Relaxed structures from a DFT study of Pb at the Σ5 (310)[001] symmetric tilt grain boundary in fcc Cu

They can include metastable forms and reference structures, such as a clean host or a free molecule. Learned potentials proposed many of the starting structures, and made any amorphous part.

A periodic cell (Cu159Pb), relaxed in r2SCAN with the first 24 atoms held:
160
Lattice="7.1513 5.6536 0 -7.1513 5.6536 0 0 0 23.2678" pbc="T T T"
Cu 0.894 0.896 0
Cu -4.469 4.713 0
Cu -0.894 4.713 0
Cu 2.682 4.714 0
Cu -2.682 6.549 0
Cu 0.894 6.549 0
Cu 4.47 6.549 0
Cu -0.894 10.367 0
Cu -2.681 3.13 1.147
Cu 0.894 3.131 1.147
Cu -2.682 8.784 1.147
Cu 0.894 8.784 1.147
Cu -0.894 1.404 1.563
Cu -4.469 7.059 1.563
Cu -0.894 7.058 1.563
Cu 2.682 7.058 1.563
Cu -0.894 1.404 21.704
Cu -4.469 7.059 21.704
Cu -0.894 7.058 21.704
Cu 2.682 7.058 21.704
Cu -2.681 3.13 22.12
Cu 0.894 3.131 22.12
Cu -2.682 8.784 22.12
Cu 0.894 8.784 22.12
Cu -6.255 5.356 2.091
Cu -2.681 5.356 2.092
Cu 0.892 5.356 2.091
Cu 4.469 5.356 2.089
Cu -4.467 3.696 2.696
Cu -0.894 3.696 2.696
Cu 2.68 3.696 2.694
Cu -0.892 9.349 2.694
Cu 0.894 1.952 3.28
Cu -2.681 7.606 3.281
Cu 0.896 7.606 3.28
Cu 4.47 7.605 3.28
Cu -4.466 5.93 3.817
Cu -0.893 5.929 3.817
Cu 2.682 5.93 3.812
Cu 6.259 5.929 3.813
Cu -2.68 4.237 4.377
Cu 0.892 4.237 4.374
Cu 4.471 4.238 4.366
Cu 0.899 9.892 4.373
Cu -0.896 2.537 4.954
Cu 2.682 2.539 4.951
Cu -0.888 8.192 4.95
Cu 2.688 8.191 4.955
Cu 0.895 0.837 5.516
Cu -2.68 6.49 5.521
Cu 0.897 6.491 5.516
Cu 4.47 6.486 5.516
Cu -4.46 4.802 6.075
Cu -0.898 4.801 6.074
Cu 2.686 4.802 6.061
Cu -0.891 10.455 6.063
Cu -2.68 3.1 6.644
Cu 0.889 3.102 6.629
Cu -2.678 8.761 6.618
Cu 0.904 8.755 6.629
Cu -0.902 1.397 7.211
Cu 2.696 7.049 7.212
Cu -4.464 7.06 7.209
Cu -0.89 7.06 7.208
Cu -6.255 5.361 7.757
Cu -2.678 5.369 7.793
Cu 0.899 5.362 7.757
Cu 4.474 5.354 7.778
Cu -4.459 3.677 8.321
Cu -0.897 3.679 8.322
Cu 2.684 3.693 8.299
Cu -0.885 9.345 8.3
Cu 0.88 1.943 8.87
Cu -2.676 7.647 8.868
Cu 0.915 7.597 8.87
Cu 4.474 7.577 8.915
Cu -4.499 5.938 9.48
Cu -0.855 5.938 9.48
Cu 2.682 5.926 9.502
Cu 6.266 5.925 9.501
Cu -2.678 4.172 10.039
Cu 0.888 4.26 10.012
Cu 0.909 9.914 10.014
Cu 4.475 4.259 10.065
Cu -0.868 2.478 10.476
Cu 2.585 2.577 10.451
Cu 2.662 8.134 10.476
Cu -0.789 8.231 10.453
Cu 0.89 0.928 11.635
Cu -4.516 4.664 11.631
Cu -0.837 4.66 11.63
Cu 2.661 4.775 11.631
Cu 0.905 6.579 11.633
Cu 4.469 6.588 11.63
Pb -2.675 6.669 11.634
Cu -0.865 10.433 11.632
Cu -0.868 2.479 12.791
Cu 2.592 2.578 12.816
Cu 2.663 8.135 12.791
Cu -0.792 8.236 12.818
Cu -2.677 4.173 13.223
Cu 0.889 4.259 13.249
Cu 4.475 4.262 13.2
Cu 0.91 9.915 13.251
Cu -4.5 5.939 13.786
Cu -0.854 5.939 13.784
Cu 2.681 5.926 13.762
Cu 6.267 5.926 13.765
Cu 0.883 1.944 14.394
Cu 0.916 7.599 14.396
Cu 4.475 7.579 14.351
Cu -2.675 7.651 14.4
Cu -4.458 3.68 14.945
Cu -0.896 3.679 14.943
Cu 2.684 3.693 14.967
Cu -0.886 9.348 14.969
Cu -6.254 5.363 15.509
Cu -2.678 5.372 15.472
Cu 0.901 5.363 15.506
Cu 4.475 5.356 15.488
Cu -0.9 1.398 16.053
Cu -4.464 7.06 16.057
Cu -0.891 7.06 16.057
Cu 2.697 7.051 16.055
Cu -2.677 3.104 16.622
Cu 0.89 3.104 16.636
Cu -2.678 8.763 16.648
Cu 0.905 8.757 16.637
Cu -4.461 4.803 17.192
Cu -0.897 4.803 17.192
Cu 2.685 4.801 17.205
Cu -0.891 10.457 17.207
Cu 0.896 0.839 17.75
Cu -2.679 6.491 17.744
Cu 0.898 6.491 17.749
Cu 4.473 6.489 17.75
Cu -0.896 2.538 18.312
Cu 2.682 2.538 18.316
Cu -0.889 8.192 18.315
Cu 2.688 8.194 18.312
Cu -2.68 4.239 18.89
Cu 0.892 4.239 18.892
Cu 4.472 4.239 18.9
Cu 0.898 9.894 18.893
Cu -0.893 5.929 19.449
Cu -4.467 5.93 19.45
Cu 2.684 5.931 19.453
Cu 6.259 5.931 19.455
Cu 0.894 1.954 19.986
Cu -2.68 7.606 19.985
Cu 0.897 7.608 19.986
Cu 4.471 7.607 19.987
Cu -4.468 3.697 20.573
Cu -0.895 3.696 20.571
Cu 2.681 3.697 20.573
Cu -0.891 9.35 20.573
Cu -6.254 5.357 21.175
Cu -2.68 5.357 21.175
Cu 0.894 5.358 21.175
Cu 4.472 5.357 21.177

A periodic cell (Cu159Pb), relaxed in r2SCAN with the first 24 atoms held:
160
Lattice="7.1513 5.6536 0 -7.1513 5.6536 0 0 0 23.2678" pbc="T T T"
Cu 0.894 0.896 0
Cu -4.469 4.713 0
Cu -0.894 4.713 0
Cu 2.682 4.714 0
Cu -2.682 6.549 0
Cu 0.894 6.549 0
Cu 4.47 6.549 0
Cu -0.894 10.367 0
Cu -2.681 3.13 1.147
Cu 0.894 3.131 1.147
Cu -2.682 8.784 1.147
Cu 0.894 8.784 1.147
Cu -0.894 1.404 1.563
Cu -4.469 7.059 1.563
Cu -0.894 7.058 1.563
Cu 2.682 7.058 1.563
Cu -0.894 1.404 21.704
Cu -4.469 7.059 21.704
Cu -0.894 7.058 21.704
Cu 2.682 7.058 21.704
Cu -2.681 3.13 22.12
Cu 0.894 3.131 22.12
Cu -2.682 8.784 22.12
Cu 0.894 8.784 22.12
Cu -6.253 5.355 2.082
Cu -2.677 5.354 2.091
Cu 0.89 5.354 2.091
Cu 4.465 5.355 2.082
Cu -4.464 3.693 2.689
Cu -0.893 3.691 2.696
Cu 2.678 3.693 2.689
Cu -0.893 9.35 2.682
Cu 0.893 1.947 3.273
Cu -2.679 7.601 3.275
Cu 0.893 7.601 3.275
Cu 4.471 7.601 3.273
Cu -4.464 5.923 3.807
Cu -0.893 5.922 3.82
Cu 2.679 5.922 3.807
Cu 6.259 5.924 3.799
Cu 4.469 4.234 4.349
Cu 0.899 9.887 4.349
Cu -2.675 4.225 4.374
Cu 0.889 4.225 4.373
Cu 2.681 2.528 4.937
Cu -0.891 8.191 4.933
Cu 2.688 8.181 4.937
Cu -0.892 2.522 4.953
Cu 0.895 0.823 5.497
Cu -2.68 6.479 5.51
Cu 0.896 6.479 5.509
Cu 4.471 6.476 5.497
Cu -0.89 10.457 6.039
Cu -4.462 4.783 6.051
Cu -0.891 4.773 6.077
Cu 2.68 4.784 6.05
Cu -2.684 3.068 6.636
Cu 0.902 3.07 6.636
Cu -2.684 8.764 6.592
Cu 0.902 8.763 6.593
Cu -0.889 1.378 7.212
Cu -4.476 7.036 7.186
Cu -0.89 7.04 7.167
Cu 2.695 7.037 7.187
Cu -2.695 5.315 7.755
Cu 0.914 5.317 7.755
Cu -6.236 5.369 7.751
Cu 4.456 5.371 7.751
Cu -0.889 3.598 8.312
Cu -4.47 3.676 8.317
Cu 2.69 3.677 8.317
Cu -0.889 9.376 8.253
Cu -2.711 7.593 8.773
Cu 0.93 7.593 8.775
Cu 0.939 1.924 8.936
Cu 4.433 7.578 8.935
Cu -0.889 5.774 9.372
Cu -4.41 5.938 9.524
Cu 2.629 5.94 9.526
Cu 6.263 5.968 9.479
Cu 4.453 4.357 10.008
Cu 0.919 10.009 10.011
Cu -2.702 4.193 10.078
Cu 0.921 4.192 10.079
Cu -0.891 2.502 10.489
Cu 2.778 2.51 10.488
Cu 2.595 8.165 10.489
Pb -0.892 8.051 10.616
Cu 0.964 0.988 11.609
Cu -4.501 4.726 11.65
Cu 2.726 4.72 11.649
Cu -0.891 4.754 11.619
Cu 4.404 6.641 11.609
Cu -0.889 10.579 11.669
Cu -2.796 6.485 11.927
Cu 1.021 6.48 11.915
Cu -0.89 2.493 12.789
Cu 2.684 2.531 12.811
Cu 2.691 8.187 12.811
Cu -0.888 8.229 13.047
Cu -2.675 4.226 13.217
Cu 0.897 4.225 13.215
Cu 4.488 4.272 13.263
Cu 0.888 9.928 13.264
Cu -4.483 5.938 13.777
Cu -0.89 5.922 13.775
Cu 2.705 5.937 13.773
Cu 6.262 5.954 13.822
Cu 0.899 1.956 14.374
Cu -2.721 7.604 14.424
Cu 0.945 7.605 14.423
Cu 4.476 7.61 14.375
Cu -0.888 3.677 14.945
Cu -4.46 3.694 14.965
Cu 2.68 3.694 14.964
Cu -0.891 9.393 15.06
Cu -6.241 5.381 15.522
Cu -2.677 5.36 15.492
Cu 0.898 5.361 15.491
Cu 4.462 5.38 15.521
Cu -0.89 7.068 16.048
Cu -0.889 1.41 16.074
Cu -4.478 7.06 16.076
Cu 2.698 7.058 16.076
Cu -2.674 3.107 16.638
Cu 0.894 3.107 16.638
Cu -2.691 8.766 16.66
Cu 0.909 8.767 16.66
Cu -4.459 4.808 17.21
Cu -0.891 4.808 17.191
Cu 2.677 4.807 17.21
Cu -0.891 10.478 17.243
Cu -2.676 6.495 17.747
Cu 0.894 6.495 17.747
Cu 0.898 0.844 17.77
Cu 4.473 6.497 17.769
Cu -0.892 2.545 18.323
Cu 2.679 2.543 18.327
Cu -0.892 8.197 18.317
Cu 2.688 8.197 18.326
Cu -2.675 4.243 18.898
Cu 0.891 4.242 18.897
Cu 4.467 4.243 18.907
Cu 0.901 9.898 18.908
Cu -4.462 5.933 19.459
Cu -0.892 5.933 19.451
Cu 2.677 5.933 19.458
Cu 6.259 5.937 19.472
Cu 0.895 1.957 19.994
Cu -2.679 7.609 19.987
Cu 0.894 7.609 19.987
Cu 4.471 7.611 19.994
Cu -4.467 3.7 20.579
Cu -0.894 3.699 20.578
Cu 2.679 3.7 20.579
Cu -0.893 9.352 20.577
Cu -6.252 5.358 21.181
Cu -2.677 5.358 21.178
Cu 0.892 5.359 21.178
Cu 4.468 5.358 21.181

A periodic cell (Cu159Pb), relaxed in r2SCAN with the first 24 atoms held:
160
Lattice="7.1513 5.6536 0 -7.1513 5.6536 0 0 0 23.2678" pbc="T T T"
Cu 0.894 0.896 0
Cu -4.469 4.713 0
Cu -0.894 4.713 0
Cu 2.682 4.714 0
Cu -2.682 6.549 0
Cu 0.894 6.549 0
Cu 4.47 6.549 0
Cu -0.894 10.367 0
Cu -2.681 3.13 1.147
Cu 0.894 3.131 1.147
Cu -2.682 8.784 1.147
Cu 0.894 8.784 1.147
Cu -0.894 1.404 1.563
Cu -4.469 7.059 1.563
Cu -0.894 7.058 1.563
Cu 2.682 7.058 1.563
Cu -0.894 1.404 21.704
Cu -4.469 7.059 21.704
Cu -0.894 7.058 21.704
Cu 2.682 7.058 21.704
Cu -2.681 3.13 22.12
Cu 0.894 3.131 22.12
Cu -2.682 8.784 22.12
Cu 0.894 8.784 22.12
Cu -6.256 5.354 2.087
Cu -2.68 5.355 2.086
Cu 0.893 5.356 2.087
Cu 4.47 5.354 2.087
Cu -4.47 3.695 2.69
Cu -0.893 3.698 2.682
Cu 2.684 3.695 2.691
Cu -0.892 9.348 2.694
Cu 0.898 1.951 3.267
Cu -2.677 7.604 3.279
Cu 0.89 7.604 3.279
Cu 4.466 7.604 3.267
Cu -4.459 5.926 3.804
Cu -0.893 5.924 3.816
Cu 2.676 5.926 3.806
Cu 6.259 5.928 3.803
Cu -2.677 4.23 4.362
Cu 0.891 4.23 4.364
Cu 4.471 4.236 4.367
Cu 0.897 9.89 4.367
Cu -0.891 2.54 4.924
Cu 2.688 2.533 4.943
Cu 2.68 8.187 4.942
Cu -0.891 8.189 4.954
Cu 0.907 0.838 5.484
Cu -2.673 6.478 5.516
Cu 0.887 6.477 5.516
Cu 4.462 6.492 5.485
Cu -4.451 4.795 6.048
Cu 2.671 4.794 6.049
Cu -0.892 4.778 6.075
Cu -0.89 10.463 6.052
Cu -2.682 3.091 6.623
Cu 0.899 3.091 6.624
Cu -2.681 8.749 6.619
Cu 0.899 8.749 6.619
Cu -0.889 1.435 7.144
Cu -4.452 7.046 7.199
Cu -0.891 7.024 7.204
Cu 2.672 7.046 7.197
Cu -6.223 5.378 7.707
Cu 4.444 5.378 7.707
Cu -2.674 5.333 7.786
Cu 0.892 5.332 7.786
Cu -4.452 3.675 8.287
Cu -0.889 3.66 8.339
Cu 2.673 3.674 8.289
Cu -0.89 9.308 8.263
Cu 0.93 1.955 8.906
Cu -2.662 7.566 8.869
Cu 0.882 7.565 8.865
Cu 4.442 7.608 8.904
Cu 6.263 5.977 9.272
Cu -4.453 5.943 9.511
Cu -0.891 5.883 9.514
Cu 2.672 5.942 9.508
Cu 4.451 4.22 9.883
Cu 0.924 9.871 9.882
Cu -2.715 4.214 10.094
Cu 0.933 4.215 10.094
Cu -0.891 2.487 10.473
Cu 2.774 2.54 10.468
Cu -0.888 8.089 10.458
Cu 2.598 8.189 10.467
Cu 1.085 1.193 11.641
Cu -0.891 4.718 11.631
Cu -4.57 4.763 11.631
Cu 2.79 4.765 11.629
Pb 6.266 4.964 11.63
Cu -2.697 6.534 11.628
Cu 0.912 6.534 11.628
Cu 4.288 6.842 11.645
Cu -0.886 2.494 12.797
Cu 2.781 2.543 12.8
Cu -0.893 8.09 12.806
Cu 2.595 8.195 12.799
Cu -2.713 4.215 13.168
Cu 0.936 4.215 13.167
Cu 4.451 4.228 13.38
Cu 0.923 9.879 13.383
Cu -4.449 5.944 13.755
Cu -0.891 5.883 13.75
Cu 2.671 5.943 13.753
Cu 6.261 5.983 13.988
Cu 0.934 1.958 14.36
Cu -2.66 7.57 14.401
Cu 0.881 7.569 14.397
Cu 4.442 7.611 14.359
Cu -0.888 3.662 14.93
Cu -4.453 3.677 14.978
Cu 2.674 3.678 14.978
Cu -0.892 9.313 15.002
Cu -2.672 5.335 15.479
Cu 0.894 5.335 15.478
Cu -6.225 5.382 15.558
Cu 4.445 5.382 15.557
Cu -0.89 1.436 16.119
Cu -4.452 7.048 16.068
Cu -0.889 7.027 16.061
Cu 2.671 7.048 16.065
Cu -2.681 3.093 16.642
Cu 0.902 3.094 16.642
Cu -2.681 8.753 16.647
Cu 0.899 8.753 16.646
Cu -4.453 4.796 17.217
Cu -0.891 4.781 17.192
Cu 2.67 4.797 17.218
Cu -0.892 10.464 17.215
Cu -2.671 6.481 17.748
Cu 0.89 6.48 17.749
Cu 0.907 0.84 17.78
Cu 4.462 6.494 17.78
Cu -0.891 2.541 18.341
Cu 2.687 2.535 18.324
Cu -0.892 8.191 18.313
Cu 2.679 8.188 18.322
Cu -2.675 4.233 18.902
Cu 0.892 4.233 18.904
Cu 4.47 4.237 18.9
Cu 0.896 9.89 18.9
Cu -4.46 5.928 19.461
Cu -0.893 5.926 19.451
Cu 2.675 5.927 19.462
Cu 6.259 5.928 19.463
Cu 0.9 1.953 19.998
Cu -2.677 7.606 19.988
Cu 0.891 7.605 19.987
Cu 4.468 7.606 19.998
Cu -4.47 3.696 20.576
Cu -0.894 3.7 20.584
Cu 2.682 3.696 20.577
Cu -0.894 9.348 20.575
Cu -6.255 5.356 21.179
Cu -2.679 5.357 21.18
Cu 0.893 5.357 21.18
Cu 4.469 5.355 21.179

A periodic cell (Cu159Pb), relaxed in r2SCAN with the first 24 atoms held:
160
Lattice="7.1513 5.6536 0 -7.1513 5.6536 0 0 0 23.2678" pbc="T T T"
Cu 0.894 0.896 0
Cu -4.469 4.713 0
Cu -0.894 4.713 0
Cu 2.682 4.714 0
Cu -2.682 6.549 0
Cu 0.894 6.549 0
Cu 4.47 6.549 0
Cu -0.894 10.367 0
Cu -2.681 3.13 1.147
Cu 0.894 3.131 1.147
Cu -2.682 8.784 1.147
Cu 0.894 8.784 1.147
Cu -0.894 1.404 1.563
Cu -4.469 7.059 1.563
Cu -0.894 7.058 1.563
Cu 2.682 7.058 1.563
Cu -0.894 1.404 21.704
Cu -4.469 7.059 21.704
Cu -0.894 7.058 21.704
Cu 2.682 7.058 21.704
Cu -2.681 3.13 22.12
Cu 0.894 3.131 22.12
Cu -2.682 8.784 22.12
Cu 0.894 8.784 22.12
Cu -6.255 5.347 2.085
Cu -2.681 5.348 2.087
Cu 0.893 5.347 2.086
Cu 4.47 5.346 2.086
Cu -4.468 3.681 2.69
Cu -0.893 3.68 2.692
Cu 2.683 3.679 2.694
Cu -0.892 9.332 2.693
Cu 0.896 1.93 3.273
Cu -2.681 7.584 3.275
Cu 0.892 7.583 3.273
Cu 4.47 7.583 3.268
Cu -4.466 5.901 3.81
Cu -0.895 5.901 3.81
Cu 2.68 5.9 3.804
Cu 6.263 5.899 3.804
Cu -2.681 4.2 4.363
Cu 0.893 4.204 4.362
Cu 4.471 4.2 4.365
Cu 0.898 9.858 4.361
Cu -0.895 2.496 4.936
Cu 2.688 2.497 4.945
Cu -0.895 8.151 4.943
Cu 2.687 8.151 4.934
Cu 0.899 0.787 5.501
Cu -2.68 6.44 5.508
Cu 0.892 6.442 5.502
Cu 4.471 6.442 5.485
Cu -4.457 4.741 6.059
Cu -0.901 4.741 6.06
Cu 2.686 4.747 6.054
Cu -0.893 10.402 6.053
Cu -2.679 3.034 6.624
Cu 0.886 3.043 6.6
Cu -2.68 8.695 6.633
Cu 0.906 8.699 6.599
Cu -0.905 1.342 7.18
Cu -4.456 6.986 7.192
Cu -0.902 6.988 7.19
Cu 2.7 6.998 7.179
Cu -6.244 5.286 7.736
Cu 0.885 5.285 7.737
Cu 4.472 5.319 7.736
Cu -2.678 5.268 7.769
Cu -4.448 3.597 8.32
Cu -0.908 3.595 8.321
Cu 2.653 3.592 8.282
Cu -0.858 9.247 8.278
Cu 0.885 1.888 8.822
Cu 0.909 7.543 8.818
Cu -2.679 7.457 8.914
Cu 4.472 7.54 8.934
Cu -4.48 5.833 9.448
Cu -0.877 5.832 9.447
Cu 2.596 5.917 9.443
Cu 6.346 5.917 9.44
Cu 0.887 4.152 10.006
Cu 0.905 9.808 10.003
Cu -2.68 4.172 10.115
Pb 4.475 4.135 10.3
Cu 2.532 2.324 10.5
Cu -0.853 2.44 10.508
Cu -0.735 7.976 10.497
Cu 2.643 8.095 10.507
Cu -4.533 4.79 11.615
Cu -0.826 4.79 11.614
Cu 2.484 4.919 11.696
Cu -2.68 6.568 11.665
Cu -0.684 10.582 11.695
Cu 0.941 1.054 11.901
Cu 0.858 6.701 11.892
Cu 4.474 6.732 11.851
Cu -0.882 2.608 12.815
Cu 2.715 2.654 12.796
Cu -0.912 8.307 12.793
Cu 2.682 8.261 12.813
Cu -2.678 4.313 13.167
Cu 4.477 4.398 13.231
Cu 0.864 4.305 13.306
Cu 0.935 9.96 13.306
Cu -4.432 6.029 13.73
Cu -0.922 6.027 13.729
Cu 2.666 6.033 13.808
Cu 6.283 6.035 13.811
Cu 0.924 2.027 14.38
Cu -2.675 7.701 14.362
Cu 0.877 7.68 14.377
Cu 4.475 7.679 14.374
Cu -4.441 3.758 14.963
Cu -0.913 3.758 14.963
Cu 2.698 3.771 14.962
Cu -0.901 9.424 14.962
Cu -6.232 5.439 15.507
Cu -2.676 5.435 15.47
Cu 0.878 5.439 15.507
Cu 4.474 5.445 15.506
Cu -4.451 7.121 16.049
Cu -0.902 7.12 16.048
Cu -0.884 1.473 16.067
Cu 2.68 7.125 16.066
Cu -2.677 3.157 16.642
Cu 0.9 3.163 16.628
Cu -2.678 8.819 16.638
Cu 0.895 8.815 16.627
Cu -4.459 4.856 17.199
Cu -0.899 4.855 17.2
Cu 2.68 4.86 17.2
Cu -0.888 10.514 17.2
Cu 0.904 0.888 17.75
Cu -2.678 6.536 17.745
Cu 0.89 6.54 17.75
Cu 4.473 6.538 17.755
Cu -0.888 2.581 18.32
Cu 2.684 2.582 18.314
Cu -0.893 8.235 18.313
Cu 2.681 8.235 18.318
Cu -2.68 4.273 18.898
Cu 0.893 4.274 18.892
Cu 4.471 4.275 18.894
Cu 0.897 9.927 18.892
Cu -4.467 5.959 19.452
Cu -0.895 5.958 19.453
Cu 2.68 5.958 19.454
Cu 6.262 5.959 19.453
Cu 0.898 1.977 19.987
Cu -2.681 7.631 19.985
Cu 0.893 7.631 19.987
Cu 4.471 7.63 19.987
Cu -4.47 3.715 20.578
Cu -0.894 3.715 20.578
Cu 2.682 3.715 20.576
Cu -0.894 9.369 20.576
Cu -6.256 5.366 21.175
Cu -2.681 5.366 21.177
Cu 0.894 5.366 21.176
Cu 4.471 5.366 21.175

A periodic cell (Cu159Pb), relaxed in r2SCAN with the first 24 atoms held:
160
Lattice="7.1513 5.6536 0 -7.1513 5.6536 0 0 0 23.2678" pbc="T T T"
Cu 0.894 0.896 0
Cu -4.469 4.713 0
Cu -0.894 4.713 0
Cu 2.682 4.714 0
Cu -2.682 6.549 0
Cu 0.894 6.549 0
Cu 4.47 6.549 0
Cu -0.894 10.367 0
Cu -2.681 3.13 1.147
Cu 0.894 3.131 1.147
Cu -2.682 8.784 1.147
Cu 0.894 8.784 1.147
Cu -0.894 1.404 1.563
Cu -4.469 7.059 1.563
Cu -0.894 7.058 1.563
Cu 2.682 7.058 1.563
Cu -0.894 1.404 21.704
Cu -4.469 7.059 21.704
Cu -0.894 7.058 21.704
Cu 2.682 7.058 21.704
Cu -2.681 3.13 22.12
Cu 0.894 3.131 22.12
Cu -2.682 8.784 22.12
Cu 0.894 8.784 22.12
Cu -6.252 5.358 2.084
Cu -2.676 5.356 2.092
Cu 0.889 5.356 2.092
Cu 4.464 5.357 2.083
Cu -4.462 3.696 2.691
Cu -0.893 3.69 2.7
Cu 2.676 3.696 2.691
Cu -0.892 9.357 2.681
Cu 0.891 1.948 3.279
Cu -2.682 7.61 3.275
Cu 0.896 7.609 3.275
Cu 4.472 7.602 3.279
Cu -4.46 5.929 3.81
Cu -0.893 5.927 3.818
Cu 2.676 5.928 3.81
Cu 6.257 5.93 3.806
Cu -2.671 4.228 4.378
Cu 0.885 4.228 4.378
Cu 4.462 4.247 4.35
Cu 0.905 9.9 4.351
Cu 2.674 2.536 4.944
Cu -0.891 8.211 4.921
Cu 2.694 8.188 4.945
Cu -0.893 2.522 4.965
Cu 0.906 0.831 5.517
Cu -2.677 6.492 5.505
Cu 0.892 6.491 5.505
Cu 4.461 6.483 5.518
Cu -0.889 10.471 6.043
Cu -4.446 4.795 6.059
Cu -0.892 4.782 6.084
Cu 2.664 4.797 6.059
Cu -2.693 8.787 6.584
Cu 0.911 8.785 6.585
Cu -2.678 3.075 6.656
Cu 0.893 3.078 6.656
Cu -0.891 7.096 7.137
Cu -0.889 1.371 7.227
Cu -4.449 7.057 7.208
Cu 2.666 7.055 7.21
Cu -2.683 5.349 7.758
Cu 0.898 5.349 7.758
Cu -6.206 5.361 7.765
Cu 4.427 5.363 7.763
Cu -0.892 3.586 8.343
Cu -4.436 3.694 8.337
Cu 2.654 3.698 8.336
Cu -0.888 9.405 8.259
Cu -2.69 7.755 8.813
Cu 0.907 7.753 8.815
Cu 0.952 1.884 8.949
Cu 4.416 7.538 8.95
Cu -4.357 5.947 9.535
Cu 2.574 5.948 9.535
Cu 6.261 5.916 9.454
Pb -0.891 6.031 9.746
Cu -2.717 4.061 10.132
Cu 0.934 4.06 10.132
Cu 4.429 4.377 10.061
Cu 0.939 10.026 10.064
Cu -0.892 2.39 10.514
Cu 2.815 2.502 10.52
Cu 2.555 8.158 10.522
Cu -0.895 8.495 10.508
Cu 1.007 0.976 11.611
Cu 4.359 6.63 11.61
Cu 2.661 4.75 11.667
Cu -4.44 4.752 11.668
Cu 6.259 4.964 11.669
Cu -0.891 4.536 11.793
Cu -2.718 6.575 11.953
Cu 0.941 6.576 11.958
Cu -0.888 2.376 12.829
Cu 2.677 2.526 12.827
Cu -0.89 8.207 12.803
Cu 2.699 8.184 12.828
Cu 4.484 4.247 13.21
Cu 0.889 9.901 13.208
Cu -2.698 4.206 13.286
Cu 0.92 4.205 13.285
Cu -4.476 5.932 13.785
Cu -0.891 5.945 13.779
Cu 2.696 5.933 13.784
Cu 6.262 5.892 13.864
Cu 0.905 1.927 14.399
Cu -2.675 7.607 14.382
Cu 0.897 7.608 14.382
Cu 4.47 7.582 14.399
Cu -0.89 3.67 14.945
Cu -4.478 3.68 14.976
Cu 2.697 3.68 14.975
Cu -0.89 9.318 14.976
Cu -6.245 5.346 15.511
Cu 4.466 5.346 15.51
Cu -2.677 5.362 15.504
Cu 0.896 5.362 15.504
Cu -0.89 1.401 16.08
Cu -4.463 7.049 16.069
Cu -0.89 7.047 16.067
Cu 2.682 7.048 16.068
Cu -2.679 3.1 16.639
Cu 0.897 3.101 16.638
Cu -2.677 8.744 16.648
Cu 0.896 8.745 16.648
Cu -4.466 4.797 17.211
Cu -0.892 4.793 17.198
Cu 2.682 4.796 17.21
Cu -0.891 10.449 17.207
Cu 0.898 0.833 17.757
Cu -2.677 6.482 17.757
Cu 0.895 6.482 17.757
Cu 4.471 6.487 17.757
Cu -0.893 2.536 18.323
Cu 2.682 2.533 18.322
Cu -0.892 8.186 18.325
Cu 2.684 8.188 18.322
Cu -2.679 4.233 18.899
Cu 0.893 4.233 18.899
Cu 4.472 4.235 18.899
Cu 0.896 9.889 18.899
Cu -4.468 5.927 19.459
Cu -0.893 5.924 19.456
Cu 2.682 5.926 19.457
Cu 6.259 5.928 19.457
Cu 0.894 1.95 19.991
Cu -2.68 7.604 19.99
Cu 0.896 7.604 19.989
Cu 4.47 7.604 19.991
Cu -4.47 3.695 20.576
Cu -0.894 3.695 20.578
Cu 2.682 3.696 20.575
Cu -0.894 9.35 20.576
Cu -6.256 5.356 21.178
Cu -2.681 5.356 21.178
Cu 0.895 5.356 21.178
Cu 4.47 5.355 21.178
